Relaxed structures from a DFT study of CH3C adsorbed on Si-terminated C49-TiSi2(021) (axes a < c < b)

They can include metastable forms and reference structures, such as a clean host or a free molecule. Learned potentials proposed many of the starting structures, and made any amorphous part.

A slab (C2H3Si60Ti30), relaxed in rev-vdW-DF2 with the first 50 atoms held:
95
Lattice="11.7086 0 0 -1.6479 11.592 0 0 0 25" pbc="T T F"
Si 1.822 2.099 6
Si 10.859 4.418 6
Si 8.188 6.736 6
Si 5.517 9.055 6
Si 2.845 11.373 6
Si 8.806 2.053 6.371
Si 6.135 4.371 6.371
Si 3.464 6.689 6.371
Si 0.793 9.008 6.371
Si 9.83 11.326 6.371
Ti 7.108 0.096 7.026
Ti 4.437 2.414 7.026
Ti 1.766 4.732 7.026
Ti -0.906 7.051 7.026
Ti 8.132 9.369 7.026
Ti 11.299 2.226 7.299
Ti 8.627 4.544 7.299
Ti 5.956 6.863 7.299
Ti 3.285 9.181 7.299
Ti 0.614 11.499 7.299
Si 9.6 0.269 7.954
Si 6.929 2.587 7.954
Si 4.258 4.906 7.954
Si 1.586 7.224 7.954
Si -1.085 9.543 7.954
Si 4.876 0.222 8.325
Si 2.205 2.541 8.325
Si -0.466 4.859 8.325
Si 8.571 7.177 8.325
Si 5.9 9.496 8.325
Si 0.732 0.844 9.162
Si 9.77 3.162 9.162
Si 7.098 5.481 9.162
Si 4.427 7.799 9.162
Si 1.756 10.117 9.162
Si 7.717 0.797 9.533
Si 5.045 3.115 9.533
Si 2.374 5.434 9.533
Si -0.297 7.752 9.533
Si 8.74 10.07 9.533
Ti 3.347 1.158 10.188
Ti 0.676 3.477 10.188
Ti 9.713 5.795 10.188
Ti 7.042 8.114 10.188
Ti 4.371 10.432 10.188
Ti 10.209 0.97 10.46
Ti 7.538 3.289 10.46
Ti 4.866 5.607 10.46
Ti 2.195 7.926 10.46
Ti -0.476 10.244 10.46
Si 3.168 3.664 11.12
Si 0.499 5.974 11.133
Si 9.539 8.29 11.132
Si 6.875 10.608 11.122
Si 5.834 1.326 11.152
Si 1.149 1.326 11.51
Si 10.186 3.646 11.517
Si 7.518 5.961 11.517
Si 4.845 8.278 11.509
Si 2.17 10.595 11.522
Si 8.714 1.954 12.325
Si 6.05 4.266 12.325
Si 3.375 6.595 12.331
Si 0.708 8.909 12.335
Si 9.75 11.226 12.331
Si 3.889 1.856 12.77
Si 1.253 4.147 12.802
Si 10.301 6.473 12.808
Si 7.625 8.781 12.802
Si 4.983 11.071 12.773
Ti 11.257 2.174 13.338
Ti 8.588 4.5 13.348
Ti 5.909 6.816 13.338
Ti 3.248 9.137 13.384
Ti 0.575 11.455 13.378
Ti 6.461 2.048 13.623
Ti 3.787 4.381 13.606
Ti 1.126 6.683 13.591
Ti 10.151 9.011 13.591
Ti 7.499 11.323 13.607
Si 4.808 0.159 14.262
Si 2.109 2.481 14.361
Si -0.545 4.769 14.353
Si 8.492 7.086 14.353
Si 5.854 9.395 14.358
Si 8.888 2.149 14.638
Si 6.217 4.465 14.639
Si 3.528 6.79 14.657
Si 0.876 9.108 14.667
Si 9.922 11.406 14.657
C 2.129 10.453 15.087
C 2.257 10.524 16.634
H 3.305 10.664 16.942
H 1.669 11.362 17.039
H 1.898 9.601 17.119

A slab (C2H3Si60Ti30), relaxed in rev-vdW-DF2 with the first 50 atoms held:
95
Lattice="11.7086 0 0 -1.6479 11.592 0 0 0 25" pbc="T T F"
Si 1.822 2.099 6
Si 10.859 4.418 6
Si 8.188 6.736 6
Si 5.517 9.055 6
Si 2.845 11.373 6
Si 8.806 2.053 6.371
Si 6.135 4.371 6.371
Si 3.464 6.689 6.371
Si 0.793 9.008 6.371
Si 9.83 11.326 6.371
Ti 7.108 0.096 7.026
Ti 4.437 2.414 7.026
Ti 1.766 4.732 7.026
Ti -0.906 7.051 7.026
Ti 8.132 9.369 7.026
Ti 11.299 2.226 7.299
Ti 8.627 4.544 7.299
Ti 5.956 6.863 7.299
Ti 3.285 9.181 7.299
Ti 0.614 11.499 7.299
Si 9.6 0.269 7.954
Si 6.929 2.587 7.954
Si 4.258 4.906 7.954
Si 1.586 7.224 7.954
Si -1.085 9.543 7.954
Si 4.876 0.222 8.325
Si 2.205 2.541 8.325
Si -0.466 4.859 8.325
Si 8.571 7.177 8.325
Si 5.9 9.496 8.325
Si 0.732 0.844 9.162
Si 9.77 3.162 9.162
Si 7.098 5.481 9.162
Si 4.427 7.799 9.162
Si 1.756 10.117 9.162
Si 7.717 0.797 9.533
Si 5.045 3.115 9.533
Si 2.374 5.434 9.533
Si -0.297 7.752 9.533
Si 8.74 10.07 9.533
Ti 3.347 1.158 10.188
Ti 0.676 3.477 10.188
Ti 9.713 5.795 10.188
Ti 7.042 8.114 10.188
Ti 4.371 10.432 10.188
Ti 10.209 0.97 10.46
Ti 7.538 3.289 10.46
Ti 4.866 5.607 10.46
Ti 2.195 7.926 10.46
Ti -0.476 10.244 10.46
Si 5.84 1.335 11.139
Si 3.171 3.652 11.139
Si 0.499 5.97 11.137
Si 9.539 8.292 11.134
Si 6.864 10.608 11.137
Si 1.15 1.318 11.514
Si 10.183 3.637 11.513
Si 7.514 5.959 11.51
Si 4.839 8.275 11.513
Si 2.167 10.597 11.514
Si 8.71 1.943 12.318
Si 6.046 4.268 12.325
Si 3.369 6.578 12.318
Si 0.679 8.893 12.311
Si 9.733 11.198 12.312
Si 3.924 1.823 12.815
Si 1.254 4.138 12.821
Si 10.292 6.456 12.81
Si 7.615 8.78 12.81
Si 4.944 11.097 12.82
Ti 11.263 2.179 13.341
Ti 8.578 4.492 13.332
Ti 5.911 6.807 13.332
Ti 3.243 9.139 13.341
Ti 0.568 11.446 13.392
Ti 6.462 2.051 13.608
Ti 3.792 4.367 13.608
Ti 1.132 6.679 13.608
Ti 10.136 8.98 13.631
Ti 7.477 11.334 13.608
Si 4.802 0.131 14.377
Si 2.126 2.454 14.377
Si -0.54 4.776 14.37
Si 8.482 7.074 14.361
Si 5.828 9.412 14.37
Si 8.881 2.168 14.629
Si 6.219 4.468 14.639
Si 3.567 6.78 14.629
Si 0.886 9.076 14.638
Si 9.884 11.428 14.639
C -0.366 10.371 15.182
C -0.303 10.44 16.732
H 0.718 10.244 17.102
H -0.578 11.443 17.101
H -0.979 9.707 17.198

A slab (C2H3Si60Ti30), relaxed in rev-vdW-DF2 with the first 50 atoms held:
95
Lattice="11.7086 0 0 -1.6479 11.592 0 0 0 25" pbc="T T F"
Si 1.822 2.099 6
Si 10.859 4.418 6
Si 8.188 6.736 6
Si 5.517 9.055 6
Si 2.845 11.373 6
Si 8.806 2.053 6.371
Si 6.135 4.371 6.371
Si 3.464 6.689 6.371
Si 0.793 9.008 6.371
Si 9.83 11.326 6.371
Ti 7.108 0.096 7.026
Ti 4.437 2.414 7.026
Ti 1.766 4.732 7.026
Ti -0.906 7.051 7.026
Ti 8.132 9.369 7.026
Ti 11.299 2.226 7.299
Ti 8.627 4.544 7.299
Ti 5.956 6.863 7.299
Ti 3.285 9.181 7.299
Ti 0.614 11.499 7.299
Si 9.6 0.269 7.954
Si 6.929 2.587 7.954
Si 4.258 4.906 7.954
Si 1.586 7.224 7.954
Si -1.085 9.543 7.954
Si 4.876 0.222 8.325
Si 2.205 2.541 8.325
Si -0.466 4.859 8.325
Si 8.571 7.177 8.325
Si 5.9 9.496 8.325
Si 0.732 0.844 9.162
Si 9.77 3.162 9.162
Si 7.098 5.481 9.162
Si 4.427 7.799 9.162
Si 1.756 10.117 9.162
Si 7.717 0.797 9.533
Si 5.045 3.115 9.533
Si 2.374 5.434 9.533
Si -0.297 7.752 9.533
Si 8.74 10.07 9.533
Ti 3.347 1.158 10.188
Ti 0.676 3.477 10.188
Ti 9.713 5.795 10.188
Ti 7.042 8.114 10.188
Ti 4.371 10.432 10.188
Ti 10.209 0.97 10.46
Ti 7.538 3.289 10.46
Ti 4.866 5.607 10.46
Ti 2.195 7.926 10.46
Ti -0.476 10.244 10.46
Si 5.84 1.335 11.139
Si 3.171 3.652 11.139
Si 0.499 5.97 11.137
Si 9.539 8.292 11.135
Si 6.864 10.608 11.137
Si 1.15 1.318 11.514
Si 10.183 3.637 11.513
Si 7.514 5.959 11.51
Si 4.839 8.275 11.513
Si 2.167 10.597 11.514
Si 8.71 1.943 12.318
Si 6.046 4.268 12.325
Si 3.369 6.578 12.318
Si 0.679 8.893 12.311
Si 9.733 11.198 12.312
Si 3.924 1.823 12.816
Si 1.254 4.138 12.82
Si 10.292 6.457 12.81
Si 7.615 8.78 12.81
Si 4.944 11.097 12.82
Ti 11.263 2.179 13.341
Ti 8.578 4.492 13.332
Ti 5.911 6.807 13.332
Ti 3.243 9.139 13.341
Ti 0.569 11.446 13.392
Ti 6.462 2.051 13.608
Ti 3.792 4.368 13.608
Ti 1.131 6.68 13.608
Ti 10.136 8.98 13.631
Ti 7.477 11.334 13.608
Si 4.803 0.131 14.377
Si 2.125 2.455 14.377
Si -0.54 4.776 14.37
Si 8.481 7.074 14.361
Si 5.828 9.412 14.37
Si 8.881 2.168 14.629
Si 6.219 4.468 14.639
Si 3.567 6.78 14.629
Si 0.885 9.077 14.638
Si 9.883 11.429 14.639
C -0.367 10.372 15.182
C -0.302 10.444 16.732
H 0.698 10.166 17.108
H -0.493 11.47 17.09
H -1.037 9.773 17.2
